Relaxed structures from a DFT study of these cases:
- the reaction Ni* + Cl* + HNMe2(g) → Ni(NMe2)* + HCl(g) at a top Ni atom (originally bonded to 5 Cl) on NiCl2(10-14)
- the reaction Ni(NMe2)* + Cl* → Ni vacancy + NiCl(NMe2)(g) at a top Ni atom (originally bonded to 5 Cl) on NiCl2(10-14)
- the reaction Ni* + 2 Cl* → Ni vacancy + NiCl2(g) at a top Ni atom (originally bonded to 5 Cl) on NiCl2(10-14)
- the reaction Ni* + 2 Cl* + HNMe2(g) → Ni vacancy + NiCl(NMe2)(g) + HCl(g) at a top Ni atom (originally bonded to 5 Cl) on NiCl2(10-14)
- the etch reaction NiCl2(s) + HNMe2(g) → NiCl(NMe2)(g) + HCl(g) of bulk NiCl2 (R-3m)
- a top Ni atom (originally bonded to 5 Cl) carrying 1 NMe2 (the surface has 1 Cl fewer) on NiCl2(10-14)

They can include metastable forms and reference structures, such as a clean host or a free molecule. Learned potentials proposed many of the starting structures, and made any amorphous part.

A slab (C2Cl47H6NNi24, net moment 48 μB), relaxed in r2SCAN+rVV10 with the first 18 atoms held:
80
Lattice="12.4831 0 0 -4.6805 11.5724 0 0 0 27.5" pbc="T T F"
Cl 9.55 1.821 6
Cl 6.689 3.749 6
Cl 3.828 5.678 6
Cl 0.968 7.607 6
Cl -1.893 9.536 6
Cl 7.73 11.464 6
Cl 4.924 1.132 6.312
Cl 2.064 3.06 6.312
Cl -0.797 4.989 6.312
Cl 8.825 6.918 6.312
Cl 5.965 8.847 6.312
Cl 3.104 10.775 6.312
Ni 7.295 1.563 6.384
Ni 4.435 3.492 6.384
Ni 1.574 5.42 6.384
Ni -1.287 7.349 6.384
Ni 8.336 9.278 6.384
Ni 5.475 11.207 6.384
Ni 4.858 1.045 8.732
Cl 7.221 1.455 8.704
Cl -0.347 2.577 8.699
Ni 2.018 2.979 8.703
Cl 4.37 3.389 8.7
Ni -0.859 4.916 8.705
Cl 1.506 5.318 8.695
Ni 8.768 6.822 8.733
Cl -1.358 7.247 8.701
Ni 5.904 8.747 8.719
Cl 8.261 9.165 8.705
Ni 3.035 10.683 8.719
Cl 5.399 11.095 8.704
Cl 2.501 0.655 8.791
Cl 9.287 4.494 8.789
Cl 6.425 6.413 8.761
Cl 3.552 8.352 8.754
Cl 0.678 10.292 8.759
Ni -0.363 2.551 11.014
Cl 4.806 0.989 11.125
Cl 1.97 2.949 11.094
Cl -0.873 4.861 11.097
Cl 8.732 6.755 11.127
Ni 3.512 8.293 11.144
Cl 5.864 8.673 11.098
Cl 2.978 10.62 11.097
Ni 2.454 0.602 11.21
Cl 6.909 4.004 11.197
Ni 9.259 4.426 11.212
Cl 4.026 5.943 11.174
Ni 6.387 6.349 11.153
Cl 1.148 7.885 11.173
Cl -1.731 9.832 11.195
Ni 0.633 10.229 11.152
Cl 0.087 0.28 11.274
Cl 9.848 2.107 11.271
H 0.033 3.125 12.939
Ni 6.84 3.898 13.517
Ni 3.97 5.855 13.491
Ni 1.082 7.803 13.49
Cl 3.454 8.204 13.547
Ni -1.808 9.731 13.515
Ni 12.301 0.003 13.603
Cl 2.368 0.508 13.606
Ni 9.692 1.763 13.601
Cl 9.208 4.308 13.609
Cl 6.337 6.272 13.559
Cl 0.583 10.153 13.559
Cl 5.355 11.03 13.611
Cl 7.386 1.704 13.888
Cl 4.564 3.67 13.892
Cl 1.71 5.618 13.886
Cl -1.167 7.535 13.89
Cl 8.434 9.417 13.883
C -0.095 2.942 14.016
N 11.588 1.758 14.261
H 0.918 2.854 14.424
H -0.559 3.85 14.418
C 11.475 1.597 15.725
H 10.88 0.714 15.965
H -0.017 1.49 16.186
H 11.001 2.476 16.181

A slab (C2Cl47H6NNi24, net moment 48 μB), relaxed in r2SCAN+rVV10 with the first 18 atoms held:
80
Lattice="12.4831 0 0 -4.6805 11.5724 0 0 0 27.5" pbc="T T F"
Cl 9.55 1.821 6
Cl 6.689 3.749 6
Cl 3.828 5.678 6
Cl 0.968 7.607 6
Cl -1.893 9.536 6
Cl 7.73 11.464 6
Cl 4.924 1.132 6.312
Cl 2.064 3.06 6.312
Cl -0.797 4.989 6.312
Cl 8.825 6.918 6.312
Cl 5.965 8.847 6.312
Cl 3.104 10.775 6.312
Ni 7.295 1.563 6.384
Ni 4.435 3.492 6.384
Ni 1.574 5.42 6.384
Ni -1.287 7.349 6.384
Ni 8.336 9.278 6.384
Ni 5.475 11.207 6.384
Ni 4.867 1.048 8.72
Cl 7.234 1.454 8.703
Ni 2.016 2.987 8.723
Cl 4.377 3.39 8.697
Ni -0.849 4.918 8.723
Cl 1.512 5.33 8.696
Ni 8.77 6.832 8.721
Cl -1.359 7.259 8.697
Cl 3.548 8.347 8.74
Ni 5.903 8.749 8.707
Cl 8.257 9.177 8.702
Ni 3.037 10.682 8.705
Cl 5.401 11.092 8.706
Cl 2.508 0.656 8.791
Cl -0.333 2.591 8.801
Cl 9.291 4.498 8.792
Cl 6.422 6.416 8.757
Cl 0.68 10.288 8.757
Cl 4.849 0.992 11.106
Cl 2.023 2.964 11.104
Cl -0.87 4.913 11.103
Ni 6.385 6.351 11.149
Cl 8.723 6.795 11.106
Ni 3.494 8.268 11.122
Cl 5.851 8.671 11.088
Cl 2.986 10.604 11.085
Ni 2.488 0.629 11.194
Ni -0.327 2.601 11.205
Cl 6.92 4.022 11.231
Ni 9.273 4.469 11.194
Cl 4.022 5.933 11.172
Cl 1.132 7.881 11.172
Cl -1.728 9.853 11.232
Ni 0.634 10.229 11.151
Cl 0.117 0.259 11.317
Cl 9.819 2.131 11.319
H 5.189 10.789 12.71
Ni 3.964 5.837 13.493
Ni 1.064 7.792 13.492
Cl 3.437 8.182 13.532
Cl 2.537 0.609 13.592
Cl -0.23 2.741 13.595
Ni 6.901 3.974 13.556
Cl 9.236 4.51 13.59
Cl 6.324 6.328 13.562
Ni -1.764 9.816 13.556
Cl 0.638 10.164 13.56
Ni 0.1 0.35 13.664
Ni 9.91 2.154 13.664
C 5.215 10.823 13.797
Cl 4.633 3.68 13.929
Cl 1.7 5.606 13.891
Cl -1.186 7.603 13.93
Cl 7.612 1.836 14.065
Cl 8.469 9.675 14.064
N 10.673 0.401 14.229
H 5.657 9.889 14.163
H 4.184 10.883 14.166
C 10.706 0.445 15.7
H 11.292 1.302 16.048
H 9.692 0.528 16.114
H 6.474 11.102 16.109

A molecule (C2ClH6NNi, net moment 2 μB), relaxed in r2SCAN+rVV10:
11
C2ClH6NNi
Ni -1.067 1.653 0.114
Cl -1.866 3.525 -0.22
N -0.122 0.156 0.036
C -0.322 -0.938 0.958
C 0.912 -0.11 -0.932
H -1.107 -0.709 1.678
H 0.6 -1.155 1.514
H -0.605 -1.854 0.423
H 1.034 0.736 -1.607
H 1.873 -0.303 -0.436
H 0.67 -1 -1.528

A molecule (C2ClH6NNi), relaxed in r2SCAN+rVV10:
11
C2ClH6NNi
Ni -1.434 -0.024 -1.314
Cl -1.878 1.081 -2.954
N -0.332 -0.251 -0.032
C -0.313 0.633 1.115
C 0.957 -0.875 -0.244
H -1.269 1.137 1.228
H 0.49 1.376 1.026
H -0.114 0.046 2.02
H 0.945 -1.487 -1.142
H 1.194 -1.515 0.615
H 1.752 -0.122 -0.318
